Relaxed structures: Pm-3m TmIn3(100) on Fd-3m C(100)

4 cells of TmIn3(100) on 13 of C(100), with [001] along [015]; the film is strained by −0.4% and −0.4% in the plane and +0.5% along its normal. The learned potential PET-MAD placed the film on the substrate, for up to three pairs of terminations. DFT then relaxed up to 6 Å on each side of the interface, with the rest of the substrate held and the rest of the film rigid, and the same atoms of each slab alone.

The interface (208 C, 26 H, 36 In and 12 Tm atoms), relaxed in r2SCAN+rVV10:
282
Lattice="-7.5494 -5.0329 0 5.0329 -7.5494 0 0 0 40.96" pbc="T T F"
H -2.762 -11.323 6.523
H -2.762 -8.806 6.523
H -0.246 -8.806 6.523
H 2.271 -8.806 6.523
H -5.279 -6.29 6.523
H -2.762 -6.29 6.523
H -0.246 -6.29 6.523
H 2.271 -6.29 6.523
H -5.279 -3.773 6.523
H -2.762 -3.773 6.523
H -0.246 -3.773 6.523
H 2.271 -3.773 6.523
H -0.246 -1.257 6.523
H -1.362 -11.327 7.288
H -3.878 -8.81 7.288
H -1.362 -8.81 7.288
H 1.155 -8.81 7.288
H -6.395 -6.294 7.288
H -3.878 -6.294 7.288
H -1.362 -6.294 7.288
H 1.155 -6.294 7.288
H 3.671 -6.294 7.288
H -3.878 -3.777 7.288
H -1.362 -3.777 7.288
H 1.155 -3.777 7.288
H -1.362 -1.261 7.288
C -2.368 -11.323 7.54
C -4.884 -8.807 7.54
C -2.368 -8.807 7.54
C 0.149 -8.807 7.54
C 2.665 -8.807 7.54
C -4.884 -6.29 7.54
C -2.368 -6.29 7.54
C 0.149 -6.29 7.54
C 2.665 -6.29 7.54
C -4.884 -3.774 7.54
C -2.368 -3.774 7.54
C 0.148 -3.774 7.54
C 0.149 -1.257 7.54
C -2.522 -10.065 8.375
C -0.005 -10.065 8.375
C -5.038 -7.549 8.375
C -2.522 -7.549 8.375
C -0.005 -7.549 8.375
C 2.511 -7.549 8.375
C 5.028 -7.549 8.375
C -5.038 -5.032 8.375
C -2.522 -5.032 8.375
C -0.005 -5.032 8.375
C 2.511 -5.032 8.375
C -2.522 -2.516 8.375
C -0.005 -2.516 8.375
C -3.776 -10.065 9.274
C -1.26 -10.065 9.274
C 1.257 -10.065 9.274
C -3.776 -7.549 9.274
C -1.26 -7.549 9.274
C 1.257 -7.549 9.274
C 3.773 -7.549 9.274
C -6.293 -5.032 9.274
C -3.776 -5.032 9.274
C -1.26 -5.032 9.274
C 1.257 -5.032 9.274
C -1.26 -2.516 9.274
C 1.257 -2.516 9.274
C -1.258 -11.324 10.158
C -3.774 -8.808 10.158
C -1.258 -8.808 10.158
C 1.259 -8.808 10.158
C -6.291 -6.291 10.158
C -3.774 -6.291 10.158
C -1.258 -6.291 10.158
C 1.259 -6.291 10.158
C 3.775 -6.291 10.158
C -3.774 -3.775 10.158
C -1.258 -3.775 10.158
C 1.259 -3.775 10.158
C -1.258 -1.258 10.158
C -2.516 -11.324 11.046
C -2.516 -8.808 11.046
C 0 -8.808 11.046
C 2.516 -8.808 11.046
C -5.033 -6.292 11.046
C -2.516 -6.292 11.046
C 0 -6.292 11.046
C 2.516 -6.291 11.046
C -5.033 -3.775 11.046
C -2.517 -3.775 11.046
C 0 -3.775 11.046
C 2.516 -3.775 11.046
C 0 -1.259 11.046
C -2.516 -10.066 11.932
C 0 -10.066 11.932
C -5.033 -7.549 11.932
C -2.516 -7.549 11.932
C 0 -7.549 11.932
C 2.517 -7.549 11.932
C -5.033 -5.033 11.932
C -2.516 -5.033 11.932
C 0 -5.033 11.932
C 2.517 -5.033 11.932
C -2.516 -2.517 11.932
C 0 -2.517 11.932
C 0 0 11.932
C -3.775 -10.066 12.821
C -1.258 -10.066 12.821
C -3.775 -7.549 12.821
C -1.258 -7.549 12.821
C 1.258 -7.549 12.821
C 3.775 -7.549 12.821
C -6.291 -5.033 12.821
C -3.775 -5.033 12.821
C -1.258 -5.033 12.821
C 1.258 -5.033 12.821
C -3.775 -2.516 12.821
C -1.258 -2.517 12.821
C 1.258 -2.517 12.821
C -1.258 -11.324 13.711
C -3.775 -8.808 13.711
C -1.258 -8.808 13.711
C 1.258 -8.808 13.711
C -6.291 -6.291 13.711
C -3.775 -6.291 13.711
C -1.258 -6.291 13.711
C 1.258 -6.291 13.711
C 3.775 -6.291 13.711
C -3.775 -3.775 13.711
C -1.258 -3.775 13.711
C 1.258 -3.775 13.711
C -1.258 -1.258 13.711
C -2.516 -11.324 14.601
C -2.517 -8.808 14.601
C 0 -8.808 14.601
C 2.517 -8.808 14.601
C -5.033 -6.291 14.601
C -2.516 -6.291 14.601
C 0 -6.291 14.601
C 2.517 -6.291 14.601
C -5.033 -3.775 14.601
C -2.516 -3.775 14.601
C 0 -3.775 14.601
C 2.517 -3.775 14.601
C 0 -1.258 14.601
C -2.516 -10.066 15.49
C 0 -10.066 15.49
C -5.033 -7.549 15.49
C -2.516 -7.549 15.49
C 0 -7.549 15.49
C 2.517 -7.549 15.49
C -5.033 -5.033 15.49
C -2.516 -5.033 15.49
C 0 -5.033 15.49
C 2.517 -5.033 15.49
C -2.516 -2.517 15.49
C 0 -2.517 15.49
C 0 0 15.49
C -3.775 -10.066 16.38
C -1.258 -10.066 16.38
C -3.775 -7.549 16.38
C -1.258 -7.549 16.38
C 1.258 -7.549 16.38
C 3.775 -7.549 16.38
C -6.291 -5.033 16.38
C -3.775 -5.033 16.38
C -1.258 -5.033 16.38
C 1.258 -5.033 16.38
C -3.775 -2.516 16.38
C -1.258 -2.517 16.38
C 1.258 -2.517 16.38
C -1.267 -11.321 17.264
C -3.767 -8.82 17.277
C -1.272 -8.807 17.263
C 1.261 -8.807 17.257
C -6.298 -6.29 17.258
C -3.767 -6.294 17.264
C -1.264 -6.281 17.273
C 1.259 -6.293 17.26
C 3.781 -6.301 17.287
C -3.767 -3.776 17.259
C -1.26 -3.764 17.285
C 1.264 -3.775 17.259
C -1.256 -1.258 17.3
C -0.007 -8.806 18.098
C -5.037 -6.297 18.098
C -0.002 -6.263 18.131
C -5.032 -3.773 18.102
C 2.519 -3.804 18.136
C -2.511 -11.32 18.214
C -2.516 -8.805 18.213
C 2.509 -8.814 18.198
C -2.515 -6.292 18.202
C 2.515 -6.323 18.164
C -2.521 -3.777 18.198
C 0.011 -3.743 18.163
C 0.013 -1.254 18.208
C -0.005 -10.062 18.946
C -5.024 -7.56 18.942
C -0.017 -7.547 18.943
C -5.027 -5.032 18.94
C 2.508 -5.108 19.039
C 0.02 -4.964 19.022
C -2.498 -10.054 19.139
C 2.482 -7.557 19.097
C -2.523 -7.546 19.137
C -7.523 -5.029 19.114
C -2.529 -5.042 19.113
C -2.542 -2.52 19.101
C 0.041 -2.507 19.112
C -1.159 -10.063 19.947
C 1.167 -10.073 19.927
C -3.857 -7.546 19.932
C 1.149 -7.55 19.902
C -6.187 -5.035 19.934
C -3.859 -5.035 19.927
C 1.265 -5.048 19.946
C 1.368 -2.521 19.94
C -3.819 -10.086 20.01
C -1.191 -7.537 19.96
C -1.205 -5.002 19.98
C -1.264 -2.519 20.039
C 3.771 -7.55 20.052
C -4.199 -8.769 20.728
C 0.816 -8.795 20.739
C -5.817 -6.309 20.744
C -4.233 -6.289 20.698
C 0.796 -6.303 20.729
C -0.821 -6.25 20.721
C -4.209 -3.796 20.743
C 1.716 -3.796 20.739
C -0.77 -11.319 20.755
C -0.789 -8.815 20.753
C -1.306 -3.795 20.848
C 3.788 -6.293 20.933
C -1.238 -1.274 20.891
Tm -7.294 -5.306 22.259
Tm -2.722 -2.83 22.295
In 2.223 -7.431 22.363
In 0.287 -3.634 22.508
Tm -4.256 -9.75 22.675
Tm -0.668 -7.293 22.651
In -1.117 -10.227 22.804
In -3.646 -6.233 22.795
In 0.783 -8.959 24.946
In -5.578 -7.554 24.861
In 1.253 -5.759 24.913
In -1.791 -5.073 24.867
In -4.91 -4.506 24.94
In -1.074 -1.956 24.921
In -2.524 -8.286 25.02
In -3.055 -11.458 25.056
Tm -0.54 -7.035 27.232
In -3.664 -6.375 27.243
In 0.092 -3.873 27.237
Tm -3.025 -3.239 27.25
In -1.161 -10.184 27.271
Tm -4.345 -9.543 27.26
In 2.607 -7.657 27.279
Tm -6.812 -5.772 27.297
In -3.05 -11.429 29.516
In 0.725 -8.912 29.516
In -2.42 -8.283 29.516
In -5.566 -7.654 29.516
In 1.354 -5.767 29.516
In -1.791 -5.138 29.516
In -4.937 -4.508 29.516
In -1.162 -1.992 29.516
Tm -4.31 -9.544 31.795
Tm -0.536 -7.028 31.795
Tm -6.827 -5.77 31.795
Tm -3.052 -3.253 31.795
In -1.166 -10.172 31.927
In 2.609 -7.655 31.927
In -3.682 -6.397 31.927
In 0.093 -3.881 31.927
In -3.05 -11.431 34.289
In 0.725 -8.914 34.289
In -2.42 -8.287 34.287
In -5.566 -7.656 34.289
In 1.354 -5.77 34.287
In -1.791 -5.14 34.289
In -4.937 -4.512 34.287
In -1.162 -1.996 34.287

The strained slab of Pm-3m TmIn3(100) alone (36 In and 12 Tm atoms), relaxed in r2SCAN+rVV10:
48
Lattice="-7.5494 -5.0329 0 5.0329 -7.5494 0 0 0 25.6" pbc="T T F"
In -1.241 -10.15 7.007
In 2.534 -7.634 7.007
In -3.757 -6.375 7.007
In 0.018 -3.859 7.007
Tm -4.386 -9.521 7.209
Tm -0.611 -7.004 7.209
Tm -6.902 -5.746 7.209
Tm -3.128 -3.23 7.209
In -3.128 -11.408 9.361
In 0.647 -8.892 9.361
In -2.498 -8.263 9.361
In -5.644 -7.633 9.361
In 1.276 -5.746 9.361
In -1.869 -5.117 9.361
In -5.015 -4.488 9.361
In -1.24 -1.971 9.361
In -1.24 -10.15 11.678
Tm -4.385 -9.521 11.654
In 2.535 -7.634 11.678
Tm -0.611 -7.004 11.654
In -3.756 -6.375 11.678
Tm -6.902 -5.746 11.654
In 0.018 -3.859 11.678
Tm -3.127 -3.23 11.654
In -3.126 -11.408 13.936
In 0.649 -8.892 13.936
In -2.497 -8.262 13.936
In -5.642 -7.633 13.936
In 1.278 -5.746 13.936
In -1.868 -5.117 13.936
In -5.013 -4.488 13.936
In -1.239 -1.971 13.936
Tm -4.387 -9.524 16.216
Tm -0.612 -7.007 16.216
Tm -6.903 -5.749 16.216
Tm -3.128 -3.232 16.216
In -1.242 -10.151 16.348
In 2.533 -7.635 16.348
In -3.759 -6.376 16.348
In 0.016 -3.86 16.348
In -3.126 -11.41 18.71
In 0.649 -8.893 18.71
In -2.497 -8.266 18.708
In -5.642 -7.635 18.71
In 1.278 -5.75 18.708
In -1.868 -5.119 18.71
In -5.013 -4.491 18.708
In -1.239 -1.975 18.708

The interface (208 C, 26 H, 36 In and 12 Tm atoms), relaxed in r2SCAN+rVV10:
282
Lattice="-7.5494 -5.0329 0 5.0329 -7.5494 0 0 0 40.96" pbc="T T F"
H -2.762 -11.323 6.5
H -2.762 -8.806 6.5
H -0.246 -8.806 6.5
H 2.271 -8.806 6.5
H -5.279 -6.29 6.5
H -2.762 -6.29 6.5
H -0.246 -6.29 6.5
H 2.271 -6.29 6.5
H -5.279 -3.773 6.5
H -2.762 -3.773 6.5
H -0.246 -3.773 6.5
H 2.271 -3.773 6.5
H -0.246 -1.257 6.5
H -1.362 -11.327 7.266
H -3.878 -8.81 7.266
H -1.362 -8.81 7.266
H 1.155 -8.81 7.266
H -6.395 -6.294 7.266
H -3.878 -6.294 7.266
H -1.362 -6.294 7.266
H 1.155 -6.294 7.266
H 3.671 -6.294 7.266
H -3.878 -3.777 7.266
H -1.362 -3.777 7.266
H 1.155 -3.777 7.266
H -1.362 -1.261 7.266
C -2.368 -11.323 7.518
C -4.884 -8.807 7.518
C -2.368 -8.807 7.518
C 0.149 -8.807 7.518
C 2.665 -8.807 7.518
C -4.884 -6.29 7.518
C -2.368 -6.29 7.518
C 0.149 -6.29 7.518
C 2.665 -6.29 7.518
C -4.884 -3.774 7.518
C -2.368 -3.774 7.518
C 0.148 -3.774 7.518
C 0.149 -1.257 7.518
C -2.522 -10.065 8.352
C -0.005 -10.065 8.352
C -5.038 -7.549 8.352
C -2.522 -7.549 8.352
C -0.005 -7.549 8.352
C 2.511 -7.549 8.352
C 5.028 -7.549 8.352
C -5.038 -5.032 8.352
C -2.522 -5.032 8.352
C -0.005 -5.032 8.352
C 2.511 -5.032 8.352
C -2.522 -2.516 8.352
C -0.005 -2.516 8.352
C -3.776 -10.065 9.252
C -1.26 -10.065 9.252
C 1.257 -10.065 9.252
C -3.776 -7.549 9.252
C -1.26 -7.549 9.252
C 1.257 -7.549 9.252
C 3.773 -7.549 9.252
C -6.293 -5.032 9.252
C -3.776 -5.032 9.252
C -1.26 -5.032 9.252
C 1.257 -5.032 9.252
C -1.26 -2.516 9.252
C 1.257 -2.516 9.252
C -1.258 -11.324 10.135
C -3.774 -8.808 10.135
C -1.258 -8.808 10.135
C 1.259 -8.808 10.135
C -6.291 -6.291 10.135
C -3.774 -6.291 10.135
C -1.258 -6.291 10.135
C 1.259 -6.291 10.135
C 3.775 -6.291 10.135
C -3.774 -3.775 10.135
C -1.258 -3.775 10.135
C 1.259 -3.775 10.135
C -1.258 -1.258 10.135
C -2.516 -11.324 11.023
C -2.516 -8.808 11.023
C 0 -8.808 11.023
C 2.516 -8.808 11.023
C -5.033 -6.292 11.023
C -2.516 -6.292 11.023
C 0 -6.292 11.023
C 2.516 -6.291 11.023
C -5.033 -3.775 11.023
C -2.517 -3.775 11.023
C 0 -3.775 11.023
C 2.516 -3.775 11.023
C 0 -1.259 11.023
C -2.516 -10.066 11.909
C 0 -10.066 11.909
C -5.033 -7.549 11.909
C -2.516 -7.549 11.909
C 0 -7.549 11.909
C 2.517 -7.549 11.909
C -5.033 -5.033 11.909
C -2.516 -5.033 11.909
C 0 -5.033 11.909
C 2.517 -5.033 11.909
C -2.516 -2.517 11.909
C 0 -2.517 11.909
C 0 0 11.909
C -3.775 -10.066 12.798
C -1.258 -10.066 12.798
C -3.775 -7.549 12.798
C -1.258 -7.549 12.798
C 1.258 -7.549 12.798
C 3.775 -7.549 12.798
C -6.291 -5.033 12.798
C -3.775 -5.033 12.798
C -1.258 -5.033 12.798
C 1.258 -5.033 12.798
C -3.775 -2.516 12.798
C -1.258 -2.517 12.798
C 1.258 -2.517 12.798
C -1.258 -11.324 13.688
C -3.775 -8.808 13.688
C -1.258 -8.808 13.688
C 1.258 -8.808 13.688
C -6.291 -6.291 13.688
C -3.775 -6.291 13.688
C -1.258 -6.291 13.688
C 1.258 -6.291 13.688
C 3.775 -6.291 13.688
C -3.775 -3.775 13.688
C -1.258 -3.775 13.688
C 1.258 -3.775 13.688
C -1.258 -1.258 13.688
C -2.516 -11.324 14.578
C -2.517 -8.808 14.578
C 0 -8.808 14.578
C 2.517 -8.808 14.578
C -5.033 -6.291 14.578
C -2.516 -6.291 14.578
C 0 -6.291 14.578
C 2.517 -6.291 14.578
C -5.033 -3.775 14.578
C -2.516 -3.775 14.578
C 0 -3.775 14.578
C 2.517 -3.775 14.578
C 0 -1.258 14.578
C -2.516 -10.066 15.467
C 0 -10.066 15.467
C -5.033 -7.549 15.467
C -2.516 -7.549 15.467
C 0 -7.549 15.467
C 2.517 -7.549 15.467
C -5.033 -5.033 15.467
C -2.516 -5.033 15.467
C 0 -5.033 15.467
C 2.517 -5.033 15.467
C -2.516 -2.517 15.467
C 0 -2.517 15.467
C 0 0 15.467
C -3.775 -10.066 16.357
C -1.258 -10.066 16.357
C -3.775 -7.549 16.357
C -1.258 -7.549 16.357
C 1.258 -7.549 16.357
C 3.775 -7.549 16.357
C -6.291 -5.033 16.357
C -3.775 -5.033 16.357
C -1.258 -5.033 16.357
C 1.258 -5.033 16.357
C -3.775 -2.516 16.357
C -1.258 -2.517 16.357
C 1.258 -2.517 16.357
C -1.254 -11.328 17.244
C -3.78 -8.808 17.241
C -1.258 -8.807 17.236
C -6.287 -6.292 17.247
C -1.258 -6.291 17.237
C 1.262 -6.29 17.241
C 3.772 -6.29 17.246
C -1.258 -3.772 17.244
C 1.262 -3.775 17.246
C -1.263 -1.256 17.247
C 1.265 -8.815 17.256
C -3.778 -6.284 17.257
C -3.773 -3.775 17.256
C -2.514 -11.341 18.116
C -2.518 -8.787 18.105
C 0.003 -8.833 18.137
C -2.518 -6.269 18.141
C 0.001 -6.313 18.107
C -0.001 -3.755 18.119
C -0.001 -1.253 18.117
C 2.521 -8.8 18.162
C -5.036 -6.3 18.161
C 2.518 -6.267 18.153
C -5.032 -3.763 18.154
C -2.515 -3.787 18.155
C 2.516 -3.798 18.155
C -2.512 -10.059 18.927
C -0.001 -5.04 18.927
C -5.027 -7.631 19.046
C 0.005 -7.616 19.004
C -2.516 -7.488 19.008
C 2.513 -7.465 19.043
C -5.048 -4.989 19.033
C -2.497 -2.563 19.034
C 0.009 -2.442 19.025
C -0.007 -0.066 19.031
C -0.009 -10.062 19.084
C -2.505 -5.036 19.085
C 2.517 -5.032 19.11
C -3.664 -10.063 19.914
C -1.33 -10.066 19.905
C -3.762 -7.562 19.942
C -1.256 -7.553 19.886
C 1.249 -7.539 19.936
C -6.295 -5.051 19.946
C -1.188 -5.035 19.911
C 1.149 -5.039 19.923
C -1.251 -2.495 19.942
C 3.766 -7.538 19.958
C -3.819 -5.015 19.994
C -3.736 -2.535 19.996
C 1.267 -2.527 19.958
C -3.312 -11.316 20.736
C -1.697 -11.331 20.692
C -3.287 -8.812 20.748
C -1.624 -8.798 20.717
C 1.657 -8.786 20.731
C -4.158 -6.311 20.747
C -0.878 -6.309 20.684
C -0.807 -3.767 20.686
C 0.784 -3.78 20.722
C -5.847 -6.317 20.77
C 0.773 -6.292 20.76
C -1.706 -1.236 20.768
C -3.771 -3.776 20.863
In 0.144 -8.433 22.436
In -2.609 -6.654 22.428
In -5.444 -3.756 22.572
In -2.173 -3.74 22.576
In -3.622 -10.17 22.665
In 0.972 -4.916 22.708
In 3.614 -8.431 22.919
In -6.059 -6.703 22.928
In -1.625 -9.095 24.847
In -4.066 -5.383 24.919
In 2.133 -6.671 24.986
Tm -2.204 -12.222 25.146
Tm 1.492 -9.776 25.107
Tm -4.752 -8.559 25.114
Tm -0.986 -6.019 25.072
In -0.371 -2.909 25.067
In -0.345 -11.023 27.343
In -3.513 -10.405 27.347
In 3.413 -8.525 27.342
In 0.255 -7.896 27.329
In -2.875 -7.258 27.319
In -6.019 -6.63 27.342
In -2.255 -4.127 27.349
In 0.9 -4.768 27.368
Tm -2.252 -12.299 29.59
Tm 1.523 -9.782 29.59
In -1.623 -9.153 29.59
Tm -4.768 -8.524 29.59
In 2.152 -6.636 29.59
Tm -0.994 -6.007 29.59
In -4.139 -5.378 29.59
In -0.365 -2.862 29.59
In -0.366 -11.037 31.935
In -3.513 -10.409 31.934
In 3.408 -8.521 31.935
In 0.262 -7.892 31.934
In -2.883 -7.263 31.935
In -6.029 -6.634 31.934
In 0.892 -4.746 31.935
In -2.255 -4.118 31.934
Tm -2.255 -12.297 34.183
Tm 1.519 -9.781 34.183
Tm -4.772 -8.523 34.183
Tm -0.997 -6.006 34.183
In -1.627 -9.152 34.317
In 2.148 -6.636 34.317
In -4.143 -5.378 34.317
In -0.369 -2.861 34.317

The strained slab of Pm-3m TmIn3(100) alone (36 In and 12 Tm atoms), relaxed in r2SCAN+rVV10:
48
Lattice="-7.5494 -5.0329 0 5.0329 -7.5494 0 0 0 25.6" pbc="T T F"
In -0.379 -11.081 7.012
In -3.524 -10.452 7.011
In 3.396 -8.565 7.01
In 0.25 -7.936 7.011
In -2.895 -7.307 7.011
In -6.041 -6.677 7.011
In 0.879 -4.79 7.011
In -2.267 -4.161 7.01
In -1.638 -9.193 9.338
In 2.137 -6.677 9.337
In -4.154 -5.419 9.337
In -0.38 -2.902 9.337
Tm -2.267 -12.339 9.465
Tm 1.508 -9.823 9.465
Tm -4.783 -8.564 9.465
Tm -1.008 -6.048 9.465
In -0.379 -11.08 11.712
In -3.525 -10.451 11.712
In 3.396 -8.564 11.712
In 0.25 -7.934 11.712
In -2.895 -7.306 11.712
In -6.041 -6.676 11.712
In 0.879 -4.789 11.712
In -2.266 -4.16 11.712
Tm -2.266 -12.338 13.984
Tm 1.509 -9.822 13.984
In -1.637 -9.193 13.984
Tm -4.782 -8.564 13.984
In 2.138 -6.676 13.984
Tm -1.007 -6.047 13.984
In -4.153 -5.418 13.984
In -0.378 -2.902 13.984
In -0.38 -11.077 16.329
In -3.527 -10.449 16.328
In 3.394 -8.561 16.329
In 0.248 -7.932 16.328
In -2.897 -7.302 16.329
In -6.043 -6.674 16.328
In 0.878 -4.786 16.329
In -2.268 -4.157 16.328
Tm -2.269 -12.337 18.576
Tm 1.505 -9.821 18.576
Tm -4.786 -8.562 18.576
Tm -1.011 -6.046 18.576
In -1.641 -9.192 18.711
In 2.134 -6.676 18.711
In -4.157 -5.417 18.711
In -0.382 -2.901 18.711
